Relaxed point defects in Ba2Sr4Al3Sb3O18 (P-3m1)

Each is one defect in a periodic cell, named by the atoms that it adds and removes. Nearby atoms may have rearranged, and its site needn't be the most stable one. Unless it was free, the lattice is the bulk crystal's, which may come from another functional.

One O vacancy (Al9Ba6O53Sb9Sr12, charge +2), loosely relaxed in r2SCAN:
89
Lattice="8.3188 4.8029 0 0 9.6058 0 0 0 13.5687" pbc="T T T"
O 1.246 4.039 1.04
O 8.201 6.514 1.041
O 4.129 3.946 1.078
Sr 5.498 6.309 1.12
O 2.775 6.405 1.083
Sr 0.061 6.494 1.122
O 4.265 8.793 1.095
O 1.422 8.866 1.08
O 5.607 11.123 1.096
Sr 2.801 11.193 1.089
O 6.936 13.603 1.083
Sb 2.803 8.009 2.259
Sb 5.557 12.782 2.259
Sb 0.145 3.119 2.362
O 6.903 7.241 3.301
O 8.272 9.623 3.281
O 1.496 2.341 3.424
Ba 2.809 4.818 3.405
O 5.553 4.826 3.384
O 1.372 7.192 3.388
O 4.192 7.185 3.406
Ba 0.007 9.573 3.408
O 2.797 9.618 3.402
Ba 5.544 9.606 3.434
O 4.163 11.984 3.405
O 6.966 11.991 3.407
Al 0 6.429 4.554
Al 5.527 6.393 4.552
Al 2.816 11.182 4.575
O 1.347 5.593 5.628
O 6.918 5.639 5.632
O 2.784 3.154 5.669
Sr 5.547 3.204 5.693
O 4.196 5.616 5.665
O 0.006 7.966 5.668
Sr 2.773 8.004 5.693
O 5.569 7.958 5.667
O 1.433 10.419 5.669
O 4.149 10.413 5.668
O 6.986 10.404 5.663
Sr 0.002 3.197 5.762
Sb 0.004 0.002 6.784
Sb 2.772 4.798 6.782
Sb 5.556 9.6 6.798
O 1.342 3.992 7.896
O 4.191 3.985 7.897
O 6.894 3.985 7.899
Sr 0.002 6.413 7.906
O 2.769 6.447 7.895
Sr 5.539 6.397 7.906
O 8.307 6.448 7.896
O 1.418 8.787 7.898
O 4.132 8.778 7.908
O 6.971 8.783 7.91
Sr 2.779 11.202 7.891
O 5.56 11.245 7.905
Al 5.527 3.211 9.034
Al 2.756 8.017 9.034
Al 8.309 8.01 9.031
Ba 5.531 9.613 10.147
O 1.334 2.431 10.157
O 4.153 2.421 10.156
Ba 2.775 4.825 10.161
O 5.53 4.8 10.164
O 1.38 7.217 10.162
O 6.939 7.226 10.176
O 4.124 7.254 10.233
O 2.751 9.598 10.161
O 8.301 9.588 10.178
O 6.87 12.012 10.236
Ba 8.301 14.396 10.161
Sb 2.735 1.622 11.279
Sb 5.55 6.418 11.329
Sb 8.308 11.195 11.328
Sr 0.034 3.18 12.363
Sr 5.533 3.257 12.413
Sr 2.721 7.985 12.413
O 1.365 0.821 12.485
O 2.749 3.21 12.481
O 1.409 5.625 12.475
O 4.172 5.61 12.506
O 6.924 5.568 12.475
O 0.004 7.99 12.505
O 4.11 10.434 12.452
O 5.651 8.016 12.594
O 6.975 10.31 12.598
Al 5.387 9.697 13.425
Al 2.766 4.813 13.527
Al 8.306 4.798 13.526

One O vacancy (Al9Ba6O53Sb9Sr12), loosely relaxed in r2SCAN:
89
Lattice="8.3188 4.8029 0 0 9.6058 0 0 0 13.5687" pbc="T T T"
Al 5.58 9.585 0.025
O 1.418 4.07 0.993
O 8.276 6.341 0.993
Sr 2.783 11.201 1.04
O 4.157 3.986 1.059
Sr 0.01 6.361 1.12
O 2.804 6.428 1.09
Sr 5.587 6.415 1.12
O 1.399 8.815 1.06
O 4.182 8.816 1.11
O 6.979 8.777 1.136
O 5.548 11.181 1.11
O 6.928 13.568 1.091
Sb 0.09 3.15 2.317
Sb 5.508 3.198 2.252
Sb 2.757 8.037 2.253
O 4.023 2.392 3.379
Ba 2.728 4.828 3.356
O 5.479 4.826 3.39
Ba 8.275 4.829 3.357
O 1.332 7.25 3.39
O 6.793 7.167 3.438
Ba 5.584 9.584 3.395
O 2.714 9.725 3.381
O 8.28 9.744 3.437
O 4.089 7.235 3.478
O 6.868 12.053 3.479
Al 5.516 6.404 4.538
Al 8.302 11.232 4.538
Al 2.914 11.125 4.645
O 1.383 0.891 5.581
O 2.692 3.159 5.581
Sr 5.585 3.227 5.69
O 4.185 5.604 5.662
O 6.871 5.595 5.68
O 1.362 5.66 5.68
O 0.012 7.982 5.662
Sr 2.77 7.957 5.69
O 5.537 7.963 5.711
Sr 8.271 8.032 5.696
O 4.149 10.413 5.721
O 6.964 10.434 5.711
Sb 0.006 0.013 6.767
Sb 2.764 4.791 6.767
Sb 5.567 9.593 6.828
O 4.182 3.929 7.85
O 0.006 1.642 7.885
O 1.353 3.977 7.885
Sr 0.012 6.412 7.905
O 2.801 6.434 7.901
Sr 5.545 6.389 7.905
O 1.461 8.821 7.85
O 4.145 8.778 7.927
O 6.99 8.771 7.918
Sr 2.775 11.205 7.944
O 5.562 11.232 7.927
O 6.92 13.568 7.901
Al 2.789 8.004 9.039
Al 5.554 12.794 9.039
Al 0.006 3.198 9.054
O 1.381 2.404 10.133
O 5.531 4.789 10.115
O 1.391 7.223 10.115
O 2.781 9.585 10.144
O 4.18 12.01 10.143
O 0.007 4.784 10.158
Ba 2.776 4.801 10.172
O 4.14 7.22 10.185
O 6.952 7.207 10.159
Ba 0.002 9.603 10.171
Ba 5.56 9.597 10.207
O 6.909 12.016 10.185
Sb 0.012 6.403 11.313
Sb 5.552 6.393 11.313
Sb 2.782 11.201 11.3
O 6.918 5.542 12.441
O 1.431 5.644 12.441
Sr 0.02 3.19 12.514
O 2.789 3.197 12.451
O 4.166 5.592 12.474
O 0.013 8.003 12.474
Sr 2.785 7.995 12.468
O 5.573 7.991 12.507
O 1.399 10.393 12.451
O 4.173 10.398 12.485
O 6.957 10.389 12.507
Sr 5.559 12.801 12.468
Al 2.787 4.818 13.551
Al 8.313 14.388 13.551

One O vacancy (Al9Ba6O53Sb9Sr12, charge +1, atomic moments summing to 0.7 μB), loosely relaxed in r2SCAN:
89
Lattice="8.3188 4.8029 0 0 9.6058 0 0 0 13.5687" pbc="T T T"
Sr 2.802 11.189 1.029
O 1.4 4.022 1.058
O 4.148 4 1.074
Sr 0 6.421 1.092
O 2.788 6.42 1.089
Sr 5.53 6.394 1.092
O 8.308 6.381 1.058
O 1.383 8.816 1.075
O 4.16 8.821 1.1
O 6.918 8.813 1.091
O 5.532 11.198 1.1
O 6.925 13.586 1.089
Sb 8.285 8.024 2.22
Sb 5.511 3.201 2.252
Sb 2.757 8.034 2.253
O 4.026 2.391 3.384
Ba 2.755 4.834 3.369
O 5.507 4.831 3.392
Ba 8.282 4.803 3.37
O 1.342 7.223 3.392
O 4.131 7.232 3.45
O 6.881 7.188 3.426
Ba 5.552 9.602 3.397
O 2.715 9.724 3.385
O 8.306 9.658 3.426
O 6.892 12.017 3.45
Al 5.535 6.401 4.55
Al 8.315 11.216 4.55
Al 2.928 11.116 4.669
O 1.386 0.893 5.575
O 2.692 3.155 5.575
O 1.362 5.643 5.669
O 4.19 5.605 5.659
O 6.885 5.603 5.67
O 0.014 7.977 5.659
Sr 2.779 7.951 5.703
O 5.553 7.961 5.693
Sr 8.278 8.027 5.738
O 4.162 10.404 5.724
O 6.973 10.422 5.693
Sr 5.595 12.828 5.703
Sb 0.011 0.011 6.77
Sb 2.768 4.787 6.77
Sb 5.577 9.587 6.828
O 0.012 1.638 7.889
O 4.188 3.928 7.852
O 1.36 3.973 7.889
Sr 0.018 6.413 7.913
O 2.795 6.431 7.896
Sr 5.547 6.383 7.913
O 1.464 8.817 7.852
O 4.15 8.77 7.921
O 6.996 8.768 7.917
O 5.571 11.231 7.921
O 6.919 13.575 7.896
Sr 2.783 11.201 7.955
Al 2.791 8 9.04
Al 5.559 12.793 9.04
Al 0.01 3.196 9.053
O 1.374 2.408 10.148
O 5.541 4.786 10.134
O 1.398 7.216 10.134
O 0.009 4.778 10.168
Ba 2.78 4.804 10.172
O 4.141 7.215 10.178
O 6.958 7.208 10.168
Ba 0.002 9.598 10.172
O 2.777 9.586 10.151
Ba 5.553 9.601 10.201
O 4.178 12.013 10.151
O 6.913 12.017 10.178
Sb 0.006 6.403 11.313
Sb 5.549 6.398 11.313
Sb 2.776 11.204 11.304
Sr 0.009 3.196 12.445
Sr 2.779 7.996 12.45
Sr 5.556 12.806 12.45
O 2.776 3.2 12.469
O 1.404 5.615 12.476
O 4.165 5.592 12.482
O 6.93 5.582 12.476
O 0.012 8.004 12.482
O 5.552 7.998 12.497
O 1.389 10.403 12.47
O 4.161 10.405 12.485
O 6.941 10.404 12.497
Al 2.784 4.811 13.552
Al 5.547 9.604 13.563
Al 8.317 14.394 13.552

One O vacancy (Al9Ba6O53Sb9Sr12, charge +2), relaxed in HSE06:
89
Lattice="8.3188 4.8029 0 0 9.6058 0 0 0 13.5687" pbc="T T T"
O 1.238 4.035 1.044
O 8.203 6.522 1.046
O 4.136 3.943 1.086
Sr 5.495 6.298 1.12
O 2.778 6.409 1.089
Sr 0.067 6.5 1.12
O 4.264 8.79 1.1
O 1.426 8.859 1.087
O 5.608 11.125 1.101
Sr 2.811 11.186 1.09
O 6.934 13.598 1.088
Sb 2.805 8.011 2.256
Sb 5.558 12.779 2.256
Sb 0.146 3.119 2.364
O 6.903 7.251 3.294
O 8.263 9.616 3.276
O 1.497 2.339 3.422
Ba 2.808 4.821 3.406
O 5.553 4.816 3.383
O 1.38 7.196 3.386
O 4.191 7.183 3.398
Ba 0.002 9.569 3.407
O 2.797 9.608 3.403
Ba 5.535 9.612 3.44
O 4.171 11.988 3.405
O 6.966 11.993 3.4
Al 0.003 6.433 4.558
Al 5.525 6.389 4.557
Al 2.816 11.183 4.576
O 1.353 5.594 5.636
O 6.923 5.634 5.639
O 2.784 3.162 5.675
Sr 5.549 3.206 5.694
O 4.187 5.613 5.669
O 0.005 7.974 5.672
Sr 2.773 8.001 5.694
O 5.565 7.965 5.668
O 1.426 10.414 5.674
O 4.149 10.413 5.673
O 6.978 10.406 5.665
Sr -0.001 3.201 5.765
Sb 0.002 0.003 6.785
Sb 2.77 4.799 6.784
Sb 5.556 9.6 6.793
O 1.347 3.996 7.894
O 4.187 3.988 7.894
O 6.901 3.987 7.897
Sr 0.002 6.412 7.906
O 2.77 6.439 7.894
Sr 5.538 6.397 7.905
O 8.306 6.442 7.893
O 1.413 8.789 7.895
O 4.137 8.783 7.903
O 6.965 8.786 7.905
Sr 2.774 11.206 7.893
O 5.557 11.238 7.901
Al 5.526 3.211 9.034
Al 2.755 8.017 9.034
Al 8.308 8.011 9.031
Ba 5.536 9.611 10.144
O 1.337 2.429 10.16
O 4.148 2.418 10.159
Ba 2.774 4.826 10.159
O 5.531 4.806 10.169
O 1.376 7.213 10.168
O 6.933 7.222 10.18
O 4.132 7.251 10.233
O 2.751 9.605 10.162
O 8.302 9.594 10.181
O 6.878 12.006 10.235
Ba 8.299 14.395 10.16
Sb 2.733 1.624 11.278
Sb 5.55 6.42 11.33
Sb 8.307 11.193 11.331
Sr 0.034 3.182 12.356
Sr 5.538 3.255 12.415
Sr 2.725 7.983 12.415
O 4.107 10.436 12.443
O 1.369 0.823 12.478
O 2.75 3.206 12.475
O 1.406 5.624 12.472
O 4.177 5.611 12.498
O 6.923 5.574 12.472
O 0.006 7.986 12.497
O 5.647 8.012 12.588
O 6.976 10.316 12.59
Al 5.381 9.701 13.418
Al 2.772 4.814 13.526
Al 8.308 14.401 13.524

One O vacancy (Al9Ba6O53Sb9Sr12, charge +1, atomic moments summing to 0.7 μB), relaxed in HSE06:
89
Lattice="8.3188 4.8029 0 0 9.6058 0 0 0 13.5687" pbc="T T T"
O 1.37 4.029 1.047
O 8.283 6.402 1.049
Sr 2.732 1.625 1.109
O 4.167 3.953 1.066
Sr 5.51 6.311 1.125
O 2.796 6.415 1.084
Sr 0.063 6.482 1.125
O 1.435 8.826 1.065
O 4.267 8.784 1.1
O 5.611 11.124 1.102
O 6.936 13.578 1.082
Sb 2.803 8.016 2.25
Sb 5.551 12.777 2.25
Sb 0.011 3.195 2.275
O 1.405 2.391 3.371
O 0.002 4.849 3.415
Ba 2.776 4.813 3.386
O 5.536 4.806 3.377
O 1.38 7.215 3.38
O 4.177 7.199 3.402
O 6.896 7.183 3.42
O 2.784 9.632 3.384
Ba 5.547 9.605 3.431
O 4.143 11.988 3.387
O 6.946 11.995 3.402
Ba 8.312 14.401 3.386
Al 0.003 6.419 4.54
Al 5.534 6.394 4.54
Al 2.774 11.206 4.533
O 1.406 0.822 5.654
O 2.76 3.173 5.656
Sr 5.546 3.204 5.674
O 1.364 5.638 5.672
O 4.185 5.616 5.66
O 6.891 5.606 5.673
Sr 2.771 8.004 5.674
O 5.54 7.971 5.683
Sr 8.309 8.01 5.687
O 4.13 10.424 5.67
O 6.96 10.424 5.681
O 8.318 12.777 5.662
Sb 2.771 4.807 6.778
Sb 8.314 4.803 6.778
Sb 5.544 9.607 6.79
Sr 2.764 1.606 7.873
O 1.351 3.997 7.892
O 4.186 3.983 7.879
O 2.792 6.441 7.905
Sr 5.541 6.402 7.889
O 8.309 6.438 7.89
O 1.417 8.791 7.88
O 4.132 8.792 7.91
O 6.96 8.788 7.903
O 5.548 11.238 7.908
Sr 8.317 11.212 7.889
O 6.909 13.576 7.907
Al 5.526 3.208 9.029
Al 2.758 8.019 9.028
Al 8.308 8.011 9.018
O 4.149 2.416 10.146
O 2.753 9.605 10.15
Ba 5.54 9.609 10.15
O 1.339 2.429 10.155
Ba 2.77 4.823 10.16
O 5.525 4.807 10.158
Ba 8.3 4.795 10.16
O 1.372 7.217 10.155
O 6.932 7.222 10.173
O 4.129 7.253 10.234
O 8.301 9.596 10.176
O 6.874 12.009 10.235
Sb 2.741 1.62 11.273
Sb 5.548 6.419 11.326
Sb 8.306 11.197 11.327
Sr 0.036 3.182 12.382
Sr 5.538 3.251 12.427
Sr 2.726 7.987 12.426
O 4.119 10.428 12.437
O 1.378 0.814 12.455
O 2.762 3.204 12.454
O 1.405 5.63 12.462
O 4.173 5.611 12.492
O 6.917 5.572 12.462
O 0.005 7.991 12.491
O 5.647 8.01 12.577
O 6.977 10.321 12.581
Al 5.389 9.697 13.44
Al 2.768 4.807 13.543
Al 8.313 4.806 13.543

One O vacancy (Al9Ba6O53Sb9Sr12), relaxed in HSE06:
89
Lattice="8.3188 4.8029 0 0 9.6058 0 0 0 13.5687" pbc="T T T"
O 0.01 1.517 1.036
O 1.463 4.036 1.036
O 4.208 3.953 1.049
O 1.455 8.787 1.048
Sr 2.67 1.66 1.132
Sr 5.541 6.321 1.145
Sr 0.069 6.45 1.145
O 2.834 6.416 1.091
O 4.282 8.775 1.112
O 5.629 11.116 1.112
O 6.951 13.549 1.09
Sb 8.21 8.067 2.188
Sb 2.809 8.019 2.253
Sb 5.551 12.769 2.253
O 1.336 2.43 3.338
O 4.121 2.381 3.377
Ba 2.742 4.804 3.371
O 5.518 4.795 3.379
Ba 8.302 4.828 3.371
O 1.379 7.232 3.379
O 4.157 7.211 3.433
O 2.772 9.65 3.376
Ba 5.561 9.597 3.436
O 6.925 12.005 3.432
O 0.021 4.889 3.501
O 6.868 7.143 3.5
Al 2.744 1.617 4.506
Al 0.008 6.421 4.543
Al 5.534 6.387 4.543
O 1.395 0.833 5.648
O 2.748 3.178 5.649
Sr 8.299 8.016 5.612
Sr 5.545 3.202 5.665
O 4.188 5.612 5.667
O 6.868 5.574 5.708
O 1.379 5.674 5.708
O 0.007 7.975 5.667
Sr 2.773 8.005 5.665
O 5.528 7.971 5.711
O 4.12 10.428 5.678
O 6.951 10.438 5.711
Sb 2.773 4.809 6.781
Sb 5.539 9.609 6.802
Sb 8.314 14.405 6.781
Sr 2.762 1.607 7.865
O 1.357 3.996 7.897
O 4.188 3.973 7.878
Sr 0 6.403 7.888
O 2.813 6.438 7.921
Sr 5.547 6.403 7.888
O 8.31 6.432 7.897
O 1.426 8.794 7.878
O 4.131 8.795 7.924
O 6.959 8.789 7.916
O 5.54 11.236 7.924
O 6.923 13.556 7.921
Al 5.534 3.202 9.032
Al 2.767 8.015 9.032
Al 8.315 8.006 9.016
O 1.353 2.421 10.149
O 4.163 2.411 10.149
O 2.767 9.598 10.149
Ba 2.777 4.816 10.167
O 5.53 4.803 10.151
O 1.378 7.216 10.151
O 4.139 7.248 10.237
O 6.942 7.215 10.179
Ba 5.554 9.601 10.163
O 8.314 9.591 10.18
O 6.884 12.003 10.237
Ba 8.31 14.398 10.167
Sb 2.756 1.61 11.275
Sb 5.556 6.411 11.33
Sb 8.317 11.194 11.33
Sr 0.049 3.173 12.425
O 2.779 3.197 12.439
Sr 5.55 3.24 12.445
Sr 2.743 7.982 12.445
O 1.393 10.403 12.439
O 4.139 10.417 12.442
O 1.421 5.64 12.458
O 4.178 5.604 12.488
O 6.918 5.555 12.458
O 0.008 7.988 12.488
O 5.649 8 12.575
O 6.987 10.32 12.576
Al 5.407 9.686 13.468
Al 2.787 4.801 13.559
Al 0.008 9.594 13.559
